Relaxed structures from a DFT study of the gas-phase reaction Si(CH3)3(NHSi(CH3)3) + Si(OH)(OSiH3)3 → Si(CH3)3(OSi(OSiH3)3) + Si(CH3)3(NH2); second reactant: a molecular model of a lone silanol, surface modeled: silica

They can include metastable forms and fragments. Learned potentials proposed many of the starting structures.

A free molecule (3 C, 18 H, 4 O and 5 Si atoms, singlet), relaxed in ωB97X-D3(BJ):
30
pbc="F F F"
C -1.882 -2.1 1.885
H -1.662 -3.064 2.371
H -2.714 -2.254 1.18
H -2.22 -1.396 2.661
Si -0.381 -1.442 1.004
C 0.174 -2.586 -0.36
H 1.051 -2.173 -0.885
H -0.627 -2.736 -1.101
H 0.457 -3.572 0.043
C 1.017 -1.127 2.197
H 1.92 -0.784 1.667
H 0.74 -0.358 2.936
H 1.281 -2.046 2.745
O -0.821 0.01 0.322
Si -0.217 0.926 -0.861
O -0.546 0.29 -2.314
Si 0.343 -0.049 -3.654
H 1.368 -1.079 -3.348
H -0.584 -0.568 -4.689
H 1.016 1.176 -4.155
O 1.406 1.037 -0.745
Si 2.404 1.961 0.18
H 1.699 2.391 1.416
H 3.589 1.145 0.543
H 2.839 3.157 -0.582
O -0.87 2.405 -0.724
Si -1.954 3.053 0.333
H -2.139 4.477 -0.036
H -1.434 2.965 1.722
H -3.254 2.341 0.248

The products' complex (6 C, 29 H, 1 N, 4 O and 6 Si atoms, singlet), relaxed in ωB97X-D3(BJ):
46
pbc="F F F"
C -1.362 3.541 0.407
H -1.132 3.219 -0.622
H -0.794 4.466 0.6
H -2.435 3.789 0.449
Si -0.918 2.204 1.649
C -1.27 2.836 3.372
H -2.323 3.148 3.47
H -1.071 2.056 4.125
H -0.641 3.709 3.613
C -1.937 0.685 1.267
H -1.743 -0.116 1.995
H -1.704 0.301 0.263
H -3.013 0.924 1.289
N 0.76 1.761 1.602
H 1.439 2.411 1.97
Si 0.715 0.255 -2.28
C 1.619 1.876 -2.419
H 1.212 2.612 -1.708
H 2.691 1.749 -2.203
H 1.522 2.296 -3.433
C -1.102 0.47 -2.636
H -1.259 0.755 -3.689
H -1.548 1.255 -2.005
H -1.65 -0.467 -2.452
C 1.444 -1.047 -3.396
H 0.902 -2 -3.291
H 1.386 -0.74 -4.452
H 2.502 -1.231 -3.149
O 0.897 -0.243 -0.702
H 1.109 1.315 0.765
Si 0.724 -1.658 0.059
O -0.633 -2.399 -0.446
Si -2.109 -2.873 0.092
H -3.152 -2 -0.502
H -2.333 -4.271 -0.353
H -2.177 -2.804 1.572
O 0.639 -1.427 1.648
Si 1.415 -0.947 3.013
H 1.822 -2.188 3.731
H 0.489 -0.194 3.885
H 2.644 -0.175 2.712
O 1.978 -2.624 -0.315
Si 2.071 -4.2 -0.771
H 3.496 -4.605 -0.719
H 1.559 -4.37 -2.155
H 1.273 -5.053 0.147

The reactants' complex (6 C, 29 H, 1 N, 4 O and 6 Si atoms, singlet), relaxed in ωB97X-D3(BJ):
46
pbc="F F F"
C 0.585 -1.2 3.677
H -0.255 -1.72 4.165
H 0.487 -0.124 3.889
H 1.519 -1.546 4.149
Si 0.628 -1.544 1.838
C 2.062 -0.618 1.084
H 2.193 -0.899 0.028
H 2.992 -0.865 1.622
H 1.922 0.471 1.136
C 0.826 -3.377 1.535
H 0.837 -3.593 0.455
H 1.774 -3.742 1.962
H 0.008 -3.956 1.995
N -0.875 -1.076 1.056
H -1.473 -1.883 0.905
Si -1.815 0.371 1.376
C -0.649 1.827 1.392
H 0.07 1.761 2.224
H -1.222 2.758 1.524
H -0.081 1.909 0.453
C -3.089 0.525 0.019
H -3.804 -0.314 0.058
H -3.667 1.457 0.133
H -2.627 0.527 -0.979
C -2.711 0.265 3.016
H -3.352 1.149 3.161
H -2.012 0.212 3.864
H -3.359 -0.626 3.055
O -0.034 -0.954 -1.639
H -0.348 -0.932 -0.704
Si 0.296 0.396 -2.458
O 1.059 -0.061 -3.818
Si 1.626 -1.516 -4.34
H 0.505 -2.455 -4.594
H 2.367 -1.275 -5.602
H 2.546 -2.104 -3.334
O -1.047 1.235 -2.822
Si -1.426 2.833 -2.797
H -0.382 3.629 -3.492
H -1.552 3.314 -1.398
H -2.727 3.001 -3.49
O 1.262 1.424 -1.633
Si 2.873 1.749 -1.667
H 3.653 0.501 -1.87
H 3.243 2.364 -0.37
H 3.175 2.698 -2.768
